Relaxed surfaces of FeThN2 (P4/mmm)

Miller indices refer to the conventional cell with roughly a = 3.8 Å, c = 3.4 Å. A slab's termination, or an adsorbate's site, needn't be the most stable one. Unless it was free, the lattice is the bulk crystal's, which may come from another functional.

A (101) slab (8 Fe, 16 N and 8 Th atoms, net moment 21.3 μB), relaxed in r2SCAN:
32
Lattice="5.1723 0 0 0 7.7749 0 0 0 25.8772" pbc="T T F"
N 1.693 0 8.175
Fe 0.091 0 9.059
Th 2.528 1.866 9.094
Th 2.528 5.909 9.094
N 0.097 1.969 9.182
Fe 5.128 3.887 9.191
N 0.097 5.806 9.182
N 3.716 0 10.319
N 3.687 3.887 10.46
N 2.232 1.916 11.596
N 2.232 5.858 11.596
Fe 2.263 0 11.684
Th 4.819 1.938 11.657
Fe 2.219 3.887 11.653
Th 4.819 5.837 11.657
N 0.811 0 12.948
N 0.768 3.887 12.929
Fe 4.532 0 14.224
Th 1.933 1.95 14.22
Fe 4.489 3.887 14.193
Th 1.933 5.825 14.22
N 4.519 1.971 14.281
N 4.519 5.804 14.281
N 3.065 0 15.417
N 3.036 3.887 15.559
Fe 1.624 0 16.686
N 1.483 1.919 16.695
N 1.483 5.856 16.695
Th 4.224 2.022 16.783
Fe 1.489 3.887 16.818
Th 4.224 5.753 16.783
N 5.059 3.887 17.702

A (101) slab (4 Fe, 8 N and 4 Th atoms, net moment 11 μB), relaxed in r2SCAN with the first 8 atoms held:
16
Lattice="3.8874 0 0 0 5.1723 0 0 0 24.595" pbc="T T F"
N 0 0.79 10.374
Th 1.944 1.915 11.656
Fe 0 4.501 11.656
N 1.944 4.501 11.656
N 0 3.04 12.939
Fe 0 1.579 14.221
N 1.944 1.579 14.221
Th 1.944 4.166 14.221
N 0 3.888 8.161
Th 1.944 4.794 8.996
Fe 0 2.388 9.118
N 1.944 2.333 9.303
N 0 0.168 15.546
Th 1.944 1.282 16.673
N 1.944 3.608 16.801
Fe 0 3.804 16.764

A (112) slab (16 Fe, 32 N and 16 Th atoms, net moment 43.9 μB), relaxed in r2SCAN:
64
Lattice="5.4977 0 0 0 12.9406 0 0 0 27.2158" pbc="T T F"
N 1.685 5.515 8.159
N 3.813 11.985 8.159
Th 2.845 0.943 8.672
Fe 2.76 4.154 8.705
Th 2.652 7.413 8.672
Fe 2.738 10.625 8.705
N 4.159 2.977 9.277
N 1.339 9.448 9.277
N 1.412 2.935 9.444
N 4.086 9.406 9.444
Th 0.091 4.92 9.826
Th 5.406 11.39 9.826
Fe 0.038 1.797 9.965
Fe 5.46 8.267 9.965
N 1.342 0.573 10.628
N 4.156 7.043 10.628
N 4.094 0.664 10.693
N 1.403 7.134 10.693
Fe 2.774 5.894 11.407
Fe 2.724 12.364 11.407
Th 2.768 2.719 11.509
Th 2.73 9.189 11.509
N 1.35 4.784 12.126
N 4.148 11.254 12.126
N 4.11 4.761 12.201
N 1.387 11.232 12.201
Th 0.006 0.323 12.809
Th 5.491 6.793 12.809
Fe 0.007 3.63 12.903
Fe 5.49 10.1 12.903
N 1.4 2.442 13.59
N 4.148 2.418 13.625
N 1.349 8.889 13.625
N 4.098 8.913 13.59
Fe 2.756 1.231 14.313
Fe 2.742 7.701 14.313
Th 2.755 4.538 14.406
Th 2.743 11.008 14.406
N 1.361 0.099 15.015
N 4.136 6.57 15.015
N 4.099 0.077 15.09
N 1.399 6.547 15.09
Th 0.019 2.142 15.707
Th 5.479 8.612 15.707
Fe 5.473 5.437 15.809
Fe 0.025 11.907 15.809
N 1.346 4.197 16.523
N 4.152 10.667 16.523
N 4.091 4.288 16.588
N 1.407 10.758 16.588
Fe 2.787 3.064 17.251
Fe 2.711 9.534 17.251
Th 2.657 6.411 17.39
Th 2.84 12.881 17.39
N 4.161 1.925 17.772
N 1.337 8.396 17.772
N 1.41 1.883 17.939
N 4.088 8.354 17.939
Fe 0.011 0.706 18.511
Th 0.097 3.918 18.544
Fe 5.487 7.177 18.511
Th 5.401 10.388 18.544
N 1.064 5.816 19.057
N 4.434 12.286 19.057

A (001) slab (6 Fe, 12 N and 6 Th atoms, net moment 15.8 μB), relaxed in r2SCAN:
24
Lattice="5.4977 0 0 0 5.4977 0 0 0 25.8555" pbc="T T F"
Th 2.749 0 8.161
Fe 0 0 9.48
N 1.431 1.318 9.532
N 4.067 1.318 9.532
Fe 2.749 2.749 9.48
N 1.431 4.18 9.532
N 4.067 4.18 9.532
Th 0 2.749 10.929
Th 2.749 0 11.418
Fe 0 0 12.928
N 1.374 1.374 12.928
N 4.123 1.374 12.928
Fe 2.749 2.749 12.928
N 1.374 4.123 12.928
N 4.123 4.123 12.928
Th 0 2.749 14.438
Th 2.749 0 14.927
N 1.318 1.431 16.324
N 4.18 1.431 16.324
N 1.318 4.067 16.324
N 4.18 4.067 16.324
Fe 0 0 16.375
Fe 2.749 2.749 16.375
Th 0 2.749 17.695

A (102) slab (14 Fe, 28 N and 14 Th atoms, net moment 37 μB), relaxed in r2SCAN:
56
Lattice="7.7749 0 0 0 8.4906 0 0 0 26.5549" pbc="T T F"
Th 1.908 7.606 8.065
N 0.038 3.278 8.203
Fe 7.73 1.481 8.539
N 1.988 1.368 8.594
Fe 3.942 1.35 8.653
N 5.804 1.578 8.779
Th 5.934 3.837 9.328
Th 1.898 3.726 9.409
N 3.76 8.03 9.416
N 0.117 8.143 9.373
N 1.92 6.253 9.953
Fe 3.894 6.242 10.09
Fe 7.759 6.307 10.122
N 5.833 6.275 10.245
Th 5.836 0.179 10.718
N 0.027 4.563 10.926
N 3.846 4.535 10.963
Th 1.945 0.309 11.074
N 1.923 2.738 11.687
Fe 3.899 2.754 11.701
N 5.849 2.773 11.678
Fe 7.764 2.761 11.76
Th 5.817 5.203 12.444
N 7.758 0.941 12.508
N 3.9 0.969 12.482
Th 1.939 5.21 12.578
N 1.941 7.676 13.293
Fe 3.886 7.674 13.269
N 5.829 7.67 13.262
Fe 7.774 7.672 13.286
Th 5.827 1.645 13.977
N 3.87 5.914 14.047
Th 1.929 1.652 14.11
N 0.013 5.887 14.073
Fe 3.877 4.094 14.795
Fe 0.012 4.101 14.854
N 1.962 4.082 14.877
N 5.811 4.117 14.868
Th 5.832 6.546 15.481
N 3.914 2.292 15.629
N 7.733 2.321 15.592
Th 1.948 6.676 15.836
N 1.945 0.58 16.31
Fe 3.872 0.548 16.433
Fe 0.007 0.613 16.465
N 5.808 0.602 16.602
Th 5.785 3.129 17.146
N 7.647 7.316 17.139
Th 2.046 3.018 17.227
N 4.004 7.203 17.182
N 1.916 5.277 17.775
Fe 0.055 5.505 17.902
Fe 3.842 5.374 18.016
N 5.875 5.487 17.961
N 3.925 3.577 18.352
Th 5.795 7.74 18.49
